Relaxed structures from a DFT study of Ni substituting for Al at the Σ5 (210)[001] symmetric tilt grain boundary in L12 Al3Sc

They can include metastable forms and reference structures, such as a clean host or a free molecule. Learned potentials proposed many of the starting structures, and made any amorphous part.

A periodic cell (Al125NiSc42), relaxed in r2SCAN with the first 24 atoms held:
168
Lattice="12.2598 0 0 0 9.1379 0 0 0 26.415" pbc="T T T"
Al 2.043 1.541 0.216
Al 6.13 1.541 0.216
Al 10.217 1.541 0.216
Sc 0 8.482 0.871
Sc 4.087 8.482 0.871
Sc 8.173 8.482 0.871
Al 2.043 4.019 1.262
Al 6.13 4.019 1.262
Al 10.217 4.019 1.262
Al 0 2.273 1.929
Al 4.087 2.273 1.929
Al 8.173 2.273 1.929
Al 0 6.841 24.487
Al 4.087 6.841 24.487
Al 8.173 6.841 24.487
Al 2.043 8.588 25.153
Al 6.13 8.588 25.153
Al 10.217 8.588 25.153
Sc 0 3.913 25.544
Sc 4.087 3.913 25.544
Sc 8.173 3.913 25.544
Al 2.043 6.11 26.199
Al 6.13 6.11 26.199
Al 10.217 6.11 26.199
Al 2.048 6.924 2.257
Al 6.132 6.924 2.261
Al 10.215 6.925 2.258
Al 2.046 0.465 2.862
Al 6.131 0.463 2.871
Al 10.215 0.465 2.862
Sc 0 5.031 2.974
Sc 4.086 5.029 2.982
Sc 8.174 5.028 2.982
Al 0 7.799 3.824
Al 4.087 7.797 3.838
Al 8.172 7.797 3.838
Al 2.039 3.201 3.883
Al 6.128 3.207 3.899
Al 10.218 3.201 3.883
Sc 12.258 1.39 4.747
Sc 4.083 1.391 4.757
Sc 8.175 1.391 4.757
Al 2.039 5.925 4.825
Al 6.13 5.93 4.825
Al 10.22 5.924 4.826
Al 4.075 4.119 5.723
Al 8.182 4.119 5.723
Al 12.258 4.118 5.714
Al 2.042 8.69 5.656
Al 6.129 8.691 5.667
Al 10.217 8.691 5.655
Al 2.036 2.303 6.607
Al 6.129 2.286 6.615
Al 10.222 2.304 6.607
Sc 0 6.876 6.571
Sc 4.075 6.855 6.617
Sc 8.183 6.854 6.618
Al -0.001 0.46 7.503
Al 4.077 0.456 7.517
Al 8.182 0.456 7.517
Al 6.13 5.026 7.563
Al 1.947 5.077 7.658
Al 10.312 5.077 7.658
Sc 0 3.151 8.45
Al 1.976 7.754 8.41
Al 6.129 7.787 8.406
Al 10.282 7.754 8.409
Sc 4.07 3.194 8.464
Sc 8.187 3.194 8.464
Al 2.039 1.373 9.323
Al 6.129 1.368 9.322
Al 10.22 1.373 9.322
Al 4.078 5.917 9.382
Al 8.179 5.917 9.382
Ni 12.257 5.907 9.386
Al 1.945 4.14 10.311
Al 6.127 4.112 10.332
Al 10.31 4.14 10.31
Sc 4.055 8.664 10.257
Sc 8.203 8.665 10.257
Sc 12.257 8.723 10.258
Al 1.899 6.716 10.853
Al 10.355 6.715 10.852
Al 6.127 6.778 10.94
Al 4.078 2.316 11.265
Al 8.178 2.316 11.266
Al 12.258 2.314 11.281
Al 2.039 0.597 11.943
Al 6.129 0.579 11.928
Al 10.219 0.599 11.944
Sc 4.059 5.24 12.304
Sc 8.198 5.243 12.304
Sc 12.258 5.211 12.388
Al 6.127 3.046 12.984
Al 2.044 3.056 12.985
Al 10.207 3.057 12.987
Al 2.042 7.596 13.337
Al 10.219 7.595 13.336
Al 6.13 7.621 13.395
Sc 0.001 0.688 14.056
Sc 4.085 0.681 14.055
Sc 8.174 0.68 14.056
Al 6.13 5.152 14.44
Al 2.05 5.145 14.462
Al 10.21 5.146 14.462
Al -0.001 6.884 15.103
Al 4.083 6.884 15.105
Al 8.175 6.884 15.105
Al 6.131 2.222 15.45
Al 2.047 2.225 15.452
Al 10.214 2.224 15.452
Al 2.044 8.684 16.035
Al 6.132 8.69 16.049
Al 10.22 8.684 16.034
Sc 0 4.128 16.164
Sc 4.09 4.127 16.163
Sc 8.17 4.127 16.162
Al 0 1.355 17.017
Al 4.087 1.355 17.021
Al 8.174 1.354 17.021
Al 2.046 5.948 17.079
Al 10.216 5.948 17.079
Al 6.132 5.952 17.07
Sc 0 7.761 17.931
Sc 4.086 7.762 17.934
Sc 8.174 7.762 17.934
Al 2.044 3.222 18.005
Al 6.13 3.222 18.005
Al 10.215 3.222 18.005
Al 2.044 0.46 18.84
Al 6.131 0.461 18.843
Al 10.217 0.46 18.84
Al -0.001 5.036 18.902
Al 4.087 5.036 18.901
Al 8.172 5.036 18.9
Sc 0 2.291 19.798
Sc 4.087 2.291 19.8
Sc 8.173 2.291 19.8
Al 2.043 6.862 19.799
Al 6.13 6.862 19.798
Al 10.217 6.863 19.799
Al 0 8.685 20.696
Al 4.086 8.686 20.697
Al 8.174 8.686 20.697
Al 2.042 4.121 20.758
Al 6.129 4.122 20.757
Al 10.216 4.122 20.757
Al 2.042 1.362 21.594
Al 6.13 1.362 21.594
Al 10.217 1.362 21.594
Sc -0.001 5.959 21.662
Sc 4.086 5.959 21.662
Sc 8.173 5.959 21.661
Al 2.042 7.772 22.526
Al 6.128 7.772 22.525
Al 10.215 7.772 22.526
Al -0.001 3.227 22.58
Al 4.085 3.227 22.581
Al 8.173 3.227 22.581
Sc 0 0.457 23.434
Sc 4.086 0.457 23.434
Sc 8.173 0.457 23.434
Al 2.04 5.029 23.548
Al 6.127 5.03 23.548
Al 10.214 5.029 23.547
Al 2.042 2.356 24.157
Al 6.129 2.357 24.157
Al 10.216 2.356 24.157

A periodic cell (Al125NiSc42), relaxed in r2SCAN with the first 24 atoms held:
168
Lattice="12.2598 0 0 0 9.1379 0 0 0 26.415" pbc="T T T"
Al 2.043 1.541 0.216
Al 6.13 1.541 0.216
Al 10.217 1.541 0.216
Sc 0 8.482 0.871
Sc 4.087 8.482 0.871
Sc 8.173 8.482 0.871
Al 2.043 4.019 1.262
Al 6.13 4.019 1.262
Al 10.217 4.019 1.262
Al 0 2.273 1.929
Al 4.087 2.273 1.929
Al 8.173 2.273 1.929
Al 0 6.841 24.487
Al 4.087 6.841 24.487
Al 8.173 6.841 24.487
Al 2.043 8.588 25.153
Al 6.13 8.588 25.153
Al 10.217 8.588 25.153
Sc 0 3.913 25.544
Sc 4.087 3.913 25.544
Sc 8.173 3.913 25.544
Al 2.043 6.11 26.199
Al 6.13 6.11 26.199
Al 10.217 6.11 26.199
Al 2.045 6.919 2.264
Al 6.13 6.92 2.259
Al 10.22 6.921 2.259
Al 2.043 0.456 2.866
Al 6.129 0.458 2.865
Al 10.218 0.458 2.865
Sc 0.002 5.023 2.984
Sc 4.086 5.023 2.983
Sc 8.174 5.028 2.975
Al 0.001 7.79 3.839
Al 4.085 7.79 3.839
Al 8.173 7.792 3.835
Al 2.042 3.191 3.884
Al 6.128 3.196 3.885
Al 10.215 3.197 3.885
Sc 4.085 1.381 4.753
Sc 8.172 1.382 4.752
Sc 12.258 1.381 4.753
Al 2.043 5.919 4.833
Al 6.125 5.925 4.821
Al 10.221 5.925 4.821
Al 0.006 4.106 5.716
Al 4.076 4.106 5.716
Al 8.172 4.108 5.708
Al 2.042 8.677 5.66
Al 6.125 8.68 5.662
Al 10.22 8.68 5.662
Al 2.042 2.28 6.611
Al 6.131 2.276 6.602
Al 10.213 2.276 6.601
Sc 0.008 6.844 6.628
Sc 4.077 6.844 6.628
Sc 8.173 6.848 6.61
Al 8.173 0.448 7.511
Al 0.015 0.451 7.527
Al 4.069 0.451 7.527
Al 6.128 5.022 7.566
Al 10.218 5.022 7.566
Al 2.043 4.991 7.679
Sc 4.113 3.169 8.425
Sc 12.231 3.169 8.425
Al 2.042 7.785 8.427
Al 6.117 7.782 8.409
Al 10.228 7.782 8.409
Sc 8.172 3.178 8.459
Al 6.117 1.365 9.321
Al 10.229 1.364 9.321
Al 2.042 1.484 9.382
Al 0.031 5.826 9.425
Al 4.054 5.827 9.425
Al 8.171 5.916 9.378
Ni 2.042 4.101 10.278
Al 6.133 4.109 10.337
Al 10.209 4.109 10.336
Sc 0.035 8.664 10.284
Sc 4.048 8.665 10.283
Sc 8.171 8.692 10.256
Al 2.042 6.584 10.91
Al 6.122 6.779 10.936
Al 10.218 6.777 10.935
Al 0.051 2.412 11.205
Al 4.031 2.413 11.205
Al 8.171 2.317 11.284
Al 6.106 0.604 11.929
Al 10.239 0.604 11.929
Al 2.043 0.663 11.968
Sc 8.172 5.24 12.335
Sc 4.13 5.296 12.384
Sc 12.213 5.296 12.384
Al 2.04 3.197 12.815
Al 6.094 3.064 12.978
Al 10.243 3.063 12.977
Al 2.043 7.624 13.316
Al 6.134 7.631 13.392
Al 10.211 7.63 13.39
Sc 4.096 0.702 14.048
Sc 8.172 0.699 14.049
Sc 12.248 0.702 14.048
Al 2.043 5.155 14.455
Al 6.146 5.152 14.473
Al 10.201 5.151 14.473
Al 0.002 6.899 15.107
Al 4.083 6.9 15.108
Al 8.172 6.899 15.126
Al 2.043 2.287 15.368
Al 6.134 2.25 15.451
Al 10.213 2.251 15.45
Al 2.045 8.722 16.02
Al 6.131 8.711 16.047
Al 10.218 8.711 16.047
Sc 8.173 4.145 16.189
Sc 4.09 4.152 16.171
Sc 12.256 4.152 16.171
Al 0.017 1.382 17.003
Al 4.069 1.382 17.003
Al 8.173 1.373 17.02
Al 2.044 5.968 17.078
Al 6.132 5.971 17.086
Al 10.217 5.97 17.087
Sc 0.004 7.783 17.927
Sc 4.082 7.783 17.927
Sc 8.173 7.782 17.943
Al 2.043 3.23 17.989
Al 6.127 3.238 18.012
Al 10.219 3.239 18.011
Al 2.043 0.476 18.84
Al 6.126 0.478 18.839
Al 10.221 0.478 18.839
Al 0.002 5.052 18.904
Al 4.082 5.053 18.904
Al 8.172 5.052 18.91
Sc 0.003 2.305 19.795
Sc 4.083 2.305 19.795
Sc 8.173 2.304 19.8
Al 2.042 6.878 19.797
Al 6.126 6.878 19.801
Al 10.219 6.878 19.801
Al 0.001 8.699 20.696
Al 4.085 8.699 20.695
Al 8.173 8.699 20.699
Al 2.042 4.133 20.753
Al 6.127 4.133 20.76
Al 10.217 4.132 20.759
Al 2.043 1.372 21.593
Al 6.127 1.372 21.595
Al 10.218 1.373 21.595
Sc 0 5.969 21.663
Sc 4.084 5.969 21.663
Sc 8.172 5.97 21.663
Al 2.041 7.781 22.526
Al 6.128 7.781 22.526
Al 10.215 7.78 22.526
Al 0 3.234 22.579
Al 4.084 3.234 22.579
Al 8.172 3.235 22.581
Sc 0 0.462 23.436
Sc 4.085 0.462 23.436
Sc 8.173 0.463 23.437
Al 2.041 5.034 23.547
Al 6.127 5.035 23.548
Al 10.214 5.035 23.548
Al 2.042 2.361 24.157
Al 6.128 2.362 24.157
Al 10.216 2.361 24.157

A slab (Al125NiSc42), relaxed in r2SCAN with the first 24 atoms held:
168
Lattice="12.2598 0 0 0 9.1379 0 0 0 38.92" pbc="T T F"
Al 0.001 6.84 17.536
Al 4.088 6.84 17.536
Al 8.174 6.84 17.536
Al 2.044 8.568 18.208
Al 6.131 8.568 18.208
Al 10.217 8.568 18.208
Sc 0.001 3.914 18.576
Sc 4.088 3.914 18.576
Sc 8.174 3.914 18.576
Al 2.044 6.105 19.265
Al 6.131 6.105 19.265
Al 10.217 6.105 19.265
Al 2.044 1.536 19.653
Al 6.131 1.536 19.653
Al 10.217 1.536 19.653
Sc 0.001 8.483 20.342
Sc 4.088 8.483 20.342
Sc 8.174 8.483 20.342
Al 2.044 3.999 20.71
Al 6.131 3.999 20.71
Al 10.217 3.999 20.71
Al 0.001 2.271 21.382
Al 4.088 2.271 21.382
Al 8.174 2.271 21.382
Al 2.038 7.72 6.492
Al 6.125 7.72 6.492
Al 10.211 7.72 6.492
Sc 4.083 0.464 7.273
Sc 8.169 0.464 7.273
Sc 12.256 0.464 7.273
Al 2.037 5.134 7.479
Al 6.124 5.133 7.479
Al 10.211 5.134 7.479
Al 4.082 6.811 8.112
Al 8.169 6.811 8.112
Al 12.256 6.811 8.112
Al 2.041 2.31 8.267
Al 6.128 2.31 8.268
Al 10.214 2.31 8.267
Al 2.04 8.659 9.12
Al 6.126 8.658 9.12
Al 10.213 8.659 9.12
Sc 4.083 4.13 9.239
Sc 8.169 4.13 9.239
Sc 12.256 4.13 9.239
Al 4.083 1.379 10.037
Al 8.17 1.379 10.037
Al 12.257 1.379 10.037
Al 2.039 5.966 10.127
Al 6.126 5.966 10.127
Al 10.213 5.966 10.127
Al 2.04 3.199 11.014
Al 6.127 3.199 11.015
Al 10.213 3.199 11.014
Sc 4.083 7.79 11.018
Sc 8.17 7.789 11.018
Sc 12.256 7.79 11.018
Al 2.041 0.477 11.906
Al 6.127 0.477 11.906
Al 10.214 0.477 11.906
Al 4.083 5.047 11.952
Al 8.17 5.047 11.952
Al 12.256 5.047 11.952
Sc 4.084 2.3 12.838
Sc 8.171 2.3 12.838
Sc 12.257 2.3 12.838
Al 2.041 6.867 12.859
Al 6.128 6.867 12.859
Al 10.214 6.867 12.859
Al 2.041 4.129 13.799
Al 6.128 4.129 13.799
Al 10.214 4.129 13.799
Al 4.084 8.696 13.766
Al 8.17 8.696 13.766
Al 12.257 8.696 13.765
Al 2.04 1.371 14.645
Al 6.127 1.37 14.645
Al 10.214 1.371 14.644
Sc 4.084 5.965 14.721
Sc 8.171 5.965 14.721
Sc 12.258 5.965 14.72
Al -0.001 3.233 15.618
Al 4.086 3.232 15.619
Al 8.172 3.233 15.619
Al 2.041 7.782 15.587
Al 6.127 7.782 15.587
Al 10.214 7.782 15.586
Sc 0 0.468 16.506
Sc 4.086 0.468 16.508
Sc 8.173 0.468 16.507
Al 2.042 5.037 16.596
Al 6.129 5.037 16.596
Al 10.216 5.037 16.596
Al 2.043 2.37 17.192
Al 6.13 2.37 17.192
Al 10.217 2.37 17.192
Al 2.047 6.939 21.724
Al 6.13 6.939 21.726
Al 10.213 6.939 21.724
Al 2.046 0.469 22.317
Al 6.129 0.469 22.325
Al 10.212 0.469 22.318
Sc 0 5.039 22.408
Sc 4.09 5.037 22.414
Sc 8.169 5.037 22.414
Al 2.044 3.213 23.33
Al 6.127 3.213 23.339
Al 10.21 3.213 23.329
Al 4.089 7.803 23.301
Al 8.169 7.803 23.301
Al 12.259 7.803 23.288
Sc 4.087 1.397 24.205
Sc 8.168 1.397 24.204
Sc 12.258 1.399 24.183
Al 2.046 5.941 24.269
Al 6.128 5.942 24.282
Al 10.209 5.941 24.269
Al 12.258 4.128 25.145
Al 2.044 8.699 25.105
Al 6.127 8.702 25.134
Al 10.211 8.7 25.105
Al 4.088 4.127 25.164
Al 8.167 4.127 25.164
Al 2.042 2.3 26.056
Al 6.127 2.3 26.076
Al 10.212 2.3 26.055
Sc 4.088 6.871 26.082
Sc 8.167 6.871 26.083
Sc 12.257 6.876 26.055
Al 12.255 0.481 26.92
Al 4.088 0.481 26.977
Al 8.164 0.482 26.977
Al 2.043 5.048 27.01
Al 6.128 5.049 27.032
Al 10.212 5.048 27.009
Sc 4.08 3.219 27.927
Sc 8.172 3.219 27.926
Sc 12.256 3.219 27.879
Al 2.05 7.782 27.871
Al 6.127 7.77 27.938
Al 10.204 7.783 27.87
Al 1.987 1.425 28.784
Al 6.126 1.399 28.808
Al 10.264 1.424 28.782
Al 12.256 5.95 28.829
Al 4.089 5.958 28.891
Al 8.162 5.957 28.891
Sc 12.256 8.67 29.587
Sc 4.041 8.727 29.706
Sc 8.211 8.728 29.706
Al 1.962 4.054 29.791
Al 6.127 4.111 29.823
Al 10.292 4.053 29.791
Ni 12.256 2.281 30.606
Al 2.019 6.893 30.59
Al 10.234 6.894 30.59
Al 6.127 6.903 30.695
Al 4.047 2.239 30.882
Al 8.208 2.24 30.883
Al 1.81 0.698 31.339
Al 10.44 0.697 31.338
Al 6.126 0.577 31.428
Sc 4.001 5.03 31.635
Sc 8.254 5.03 31.636
Sc 12.256 5.155 31.615
Al 1.798 3.155 32.309
Al 10.456 3.154 32.309
Al 6.127 3.208 32.417

A slab (Al125NiSc42), relaxed in r2SCAN with the first 24 atoms held:
168
Lattice="12.2598 0 0 0 9.1379 0 0 0 38.92" pbc="T T F"
Al 0.001 6.84 17.536
Al 4.088 6.84 17.536
Al 8.174 6.84 17.536
Al 2.044 8.568 18.208
Al 6.131 8.568 18.208
Al 10.217 8.568 18.208
Sc 0.001 3.914 18.576
Sc 4.088 3.914 18.576
Sc 8.174 3.914 18.576
Al 2.044 6.105 19.265
Al 6.131 6.105 19.265
Al 10.217 6.105 19.265
Al 2.044 1.536 19.653
Al 6.131 1.536 19.653
Al 10.217 1.536 19.653
Sc 0.001 8.483 20.342
Sc 4.088 8.483 20.342
Sc 8.174 8.483 20.342
Al 2.044 3.999 20.71
Al 6.131 3.999 20.71
Al 10.217 3.999 20.71
Al 0.001 2.271 21.382
Al 4.088 2.271 21.382
Al 8.174 2.271 21.382
Al 2.038 7.721 6.492
Al 6.124 7.721 6.491
Al 10.211 7.721 6.491
Sc 4.082 0.465 7.273
Sc 8.169 0.465 7.273
Sc 12.255 0.465 7.273
Al 2.037 5.134 7.479
Al 6.124 5.134 7.479
Al 10.21 5.134 7.479
Al 4.082 6.812 8.111
Al 8.169 6.812 8.111
Al 12.255 6.812 8.111
Al 2.041 2.311 8.267
Al 6.127 2.311 8.267
Al 10.214 2.311 8.267
Al 2.04 8.659 9.119
Al 6.126 8.659 9.119
Al 10.213 8.659 9.119
Sc 4.083 4.131 9.238
Sc 8.169 4.131 9.238
Sc 12.256 4.131 9.238
Al 4.083 1.379 10.037
Al 8.17 1.379 10.037
Al 12.256 1.379 10.037
Al 2.039 5.967 10.127
Al 6.126 5.967 10.127
Al 10.212 5.967 10.127
Al 2.04 3.2 11.014
Al 6.127 3.2 11.014
Al 10.213 3.2 11.014
Sc 4.083 7.79 11.018
Sc 8.169 7.79 11.018
Sc 12.256 7.79 11.018
Al 2.041 0.478 11.906
Al 6.127 0.478 11.906
Al 10.214 0.478 11.906
Al 4.083 5.047 11.952
Al 8.17 5.047 11.952
Al 12.256 5.047 11.952
Sc 4.084 2.3 12.838
Sc 8.17 2.3 12.838
Sc 12.257 2.3 12.838
Al 2.041 6.867 12.859
Al 6.128 6.867 12.859
Al 10.214 6.867 12.859
Al 2.041 4.13 13.799
Al 6.128 4.13 13.799
Al 10.214 4.13 13.799
Al 4.084 8.696 13.765
Al 8.17 8.697 13.765
Al 12.257 8.696 13.765
Al 2.04 1.371 14.645
Al 6.127 1.371 14.645
Al 10.213 1.371 14.645
Sc 4.084 5.965 14.721
Sc 8.171 5.965 14.72
Sc 12.257 5.965 14.721
Al -0.001 3.233 15.619
Al 4.086 3.233 15.619
Al 8.172 3.233 15.619
Al 2.041 7.781 15.586
Al 6.127 7.782 15.586
Al 10.214 7.782 15.586
Sc 0 0.468 16.506
Sc 4.086 0.467 16.506
Sc 8.173 0.468 16.507
Al 2.042 5.037 16.597
Al 6.129 5.037 16.596
Al 10.215 5.037 16.596
Al 2.044 2.37 17.192
Al 6.13 2.37 17.192
Al 10.217 2.37 17.192
Al 2.044 6.944 21.722
Al 6.131 6.944 21.725
Al 10.215 6.944 21.725
Al 2.042 0.472 22.322
Al 6.13 0.472 22.323
Al 10.215 0.472 22.323
Sc 4.088 5.042 22.404
Sc 8.173 5.042 22.406
Sc 12.258 5.042 22.404
Al 2.04 3.217 23.331
Al 6.129 3.218 23.333
Al 10.212 3.218 23.333
Al -0.001 7.807 23.296
Al 4.085 7.807 23.297
Al 8.172 7.807 23.301
Sc 4.083 1.401 24.201
Sc 8.171 1.401 24.203
Sc 12.258 1.401 24.201
Al 2.04 5.948 24.266
Al 6.13 5.947 24.272
Al 10.211 5.947 24.272
Al 4.085 4.136 25.149
Al 12.256 4.136 25.149
Al 2.041 8.704 25.118
Al 6.127 8.705 25.121
Al 10.214 8.705 25.121
Al 8.171 4.135 25.152
Al 2.041 2.305 26.06
Al 6.126 2.305 26.062
Al 10.215 2.305 26.062
Sc 4.085 6.88 26.073
Sc 8.17 6.877 26.083
Sc 12.256 6.88 26.073
Al 0.001 0.484 26.972
Al 4.076 0.484 26.971
Al 8.169 0.485 26.972
Al 2.041 5.061 26.996
Al 6.126 5.054 27.011
Al 10.215 5.054 27.013
Sc 4.083 3.232 27.889
Sc 8.169 3.229 27.902
Sc 12.255 3.233 27.89
Al 2.041 7.786 27.9
Al 6.125 7.773 27.908
Al 10.217 7.774 27.909
Al 2.041 1.415 28.814
Al 6.124 1.406 28.8
Al 10.214 1.408 28.8
Al 8.169 5.95 28.884
Al 0.004 5.964 28.878
Al 4.074 5.964 28.877
Al 2.04 4.162 29.743
Sc 4.081 8.704 29.694
Sc 8.17 8.704 29.686
Sc 12.257 8.705 29.697
Al 6.114 4.085 29.807
Al 10.225 4.082 29.808
Al 6.114 6.874 30.651
Al 10.226 6.873 30.651
Al 2.039 6.959 30.656
Al 0.002 2.199 30.792
Al 4.077 2.199 30.787
Al 8.171 2.249 30.818
Ni 2.038 0.663 31.059
Al 6.122 0.567 31.445
Al 10.213 0.57 31.446
Sc 0.041 5.013 31.626
Sc 4.039 5.013 31.624
Sc 8.169 5.041 31.641
Al 2.039 2.969 32.247
Al 6.116 3.156 32.41
Al 10.221 3.156 32.414

A slab (Al125NiSc42), relaxed in r2SCAN with the first 24 atoms held:
168
Lattice="12.2598 0 0 0 9.1379 0 0 0 38.92" pbc="T T F"
Al 0.001 6.84 17.536
Al 4.088 6.84 17.536
Al 8.174 6.84 17.536
Al 2.044 8.568 18.208
Al 6.131 8.568 18.208
Al 10.217 8.568 18.208
Sc 0.001 3.914 18.576
Sc 4.088 3.914 18.576
Sc 8.174 3.914 18.576
Al 2.044 6.105 19.265
Al 6.131 6.105 19.265
Al 10.217 6.105 19.265
Al 2.044 1.536 19.653
Al 6.131 1.536 19.653
Al 10.217 1.536 19.653
Sc 0.001 8.483 20.342
Sc 4.088 8.483 20.342
Sc 8.174 8.483 20.342
Al 2.044 3.999 20.71
Al 6.131 3.999 20.71
Al 10.217 3.999 20.71
Al 0.001 2.271 21.382
Al 4.088 2.271 21.382
Al 8.174 2.271 21.382
Al 2.038 7.72 6.492
Al 6.125 7.721 6.492
Al 10.211 7.721 6.492
Sc 4.083 0.464 7.273
Sc 8.169 0.464 7.273
Sc 12.256 0.464 7.273
Al 2.037 5.134 7.479
Al 6.124 5.134 7.479
Al 10.211 5.134 7.479
Al 4.082 6.812 8.112
Al 8.169 6.812 8.112
Al 12.256 6.812 8.112
Al 2.041 2.31 8.267
Al 6.128 2.31 8.267
Al 10.214 2.31 8.267
Al 2.04 8.659 9.119
Al 6.127 8.659 9.119
Al 10.213 8.659 9.119
Sc 4.083 4.13 9.238
Sc 8.17 4.13 9.239
Sc 12.256 4.13 9.238
Al 4.083 1.379 10.037
Al 8.17 1.379 10.037
Al 12.257 1.379 10.037
Al 2.039 5.966 10.127
Al 6.126 5.966 10.127
Al 10.213 5.966 10.127
Al 2.041 3.199 11.014
Al 6.127 3.199 11.014
Al 10.214 3.199 11.014
Sc 4.083 7.789 11.018
Sc 8.17 7.789 11.018
Sc 12.256 7.789 11.018
Al 2.041 0.477 11.906
Al 6.128 0.477 11.906
Al 10.214 0.477 11.906
Al 4.083 5.047 11.952
Al 8.17 5.047 11.952
Al 12.257 5.047 11.952
Sc 4.084 2.3 12.838
Sc 8.171 2.3 12.838
Sc 12.257 2.3 12.838
Al 2.041 6.866 12.859
Al 6.128 6.867 12.859
Al 10.214 6.867 12.859
Al 2.041 4.129 13.799
Al 6.128 4.129 13.799
Al 10.215 4.129 13.799
Al 4.084 8.696 13.765
Al 8.17 8.696 13.765
Al 12.257 8.696 13.765
Al 2.04 1.37 14.645
Al 6.127 1.37 14.644
Al 10.214 1.37 14.644
Sc 4.085 5.965 14.721
Sc 8.171 5.965 14.721
Sc 12.258 5.965 14.721
Al -0.001 3.232 15.619
Al 4.086 3.232 15.619
Al 8.172 3.232 15.619
Al 2.041 7.781 15.587
Al 6.128 7.781 15.586
Al 10.214 7.782 15.586
Sc -0.001 0.467 16.506
Sc 4.087 0.467 16.506
Sc 8.173 0.468 16.506
Al 2.042 5.036 16.596
Al 6.129 5.036 16.596
Al 10.216 5.036 16.596
Al 2.044 2.369 17.192
Al 6.13 2.369 17.191
Al 10.217 2.37 17.192
Al 2.043 6.945 21.721
Al 6.133 6.946 21.725
Al 10.214 6.947 21.725
Al 2.042 0.472 22.322
Al 6.131 0.473 22.325
Al 10.213 0.473 22.325
Sc 4.09 5.043 22.401
Sc 8.173 5.043 22.406
Sc 12.256 5.043 22.401
Al 2.041 3.214 23.328
Al 6.128 3.217 23.333
Al 10.213 3.217 23.333
Al 4.086 7.807 23.297
Al 8.172 7.809 23.304
Al 12.258 7.807 23.297
Sc 4.084 1.398 24.204
Sc 8.171 1.402 24.207
Sc 12.257 1.398 24.204
Al 2.04 5.943 24.26
Al 6.132 5.948 24.273
Al 10.209 5.948 24.272
Al 4.086 4.133 25.14
Al 12.255 4.134 25.139
Al 2.041 8.702 25.13
Al 6.128 8.708 25.131
Al 10.214 8.708 25.131
Al 8.17 4.138 25.16
Al 2.041 2.3 26.055
Al 6.129 2.308 26.065
Al 10.212 2.308 26.066
Sc 4.087 6.876 26.06
Sc 8.171 6.882 26.09
Sc 12.254 6.876 26.059
Al 0.009 0.477 26.984
Al 4.07 0.477 26.985
Al 8.169 0.493 26.979
Al 2.041 5.05 26.983
Al 6.122 5.067 27.024
Al 10.22 5.065 27.024
Sc 0.001 3.233 27.873
Sc 4.078 3.232 27.873
Sc 8.169 3.238 27.916
Al 2.041 7.766 27.926
Al 6.114 7.783 27.921
Al 10.229 7.783 27.921
Al 2.04 1.422 28.815
Al 6.107 1.416 28.799
Al 10.232 1.418 28.802
Al 0.045 5.978 28.877
Al 4.037 5.978 28.877
Al 8.17 5.976 28.888
Sc 0.038 8.694 29.726
Sc 4.04 8.695 29.723
Sc 8.17 8.745 29.697
Al 6.092 4.144 29.801
Al 10.246 4.143 29.801
Al 2.039 4.221 29.751
Ni 2.04 6.728 30.202
Al 6.123 6.911 30.636
Al 10.219 6.91 30.637
Al 0.033 2.303 30.781
Al 4.048 2.302 30.782
Al 8.171 2.288 30.847
Al 6.093 0.626 31.442
Al 10.242 0.626 31.444
Al 2.038 0.547 31.478
Sc 8.17 5.074 31.643
Sc 0.104 5.163 31.626
Sc 3.975 5.164 31.628
Al 2.04 3.189 32.401
Al 6.075 3.242 32.413
Al 10.267 3.241 32.416
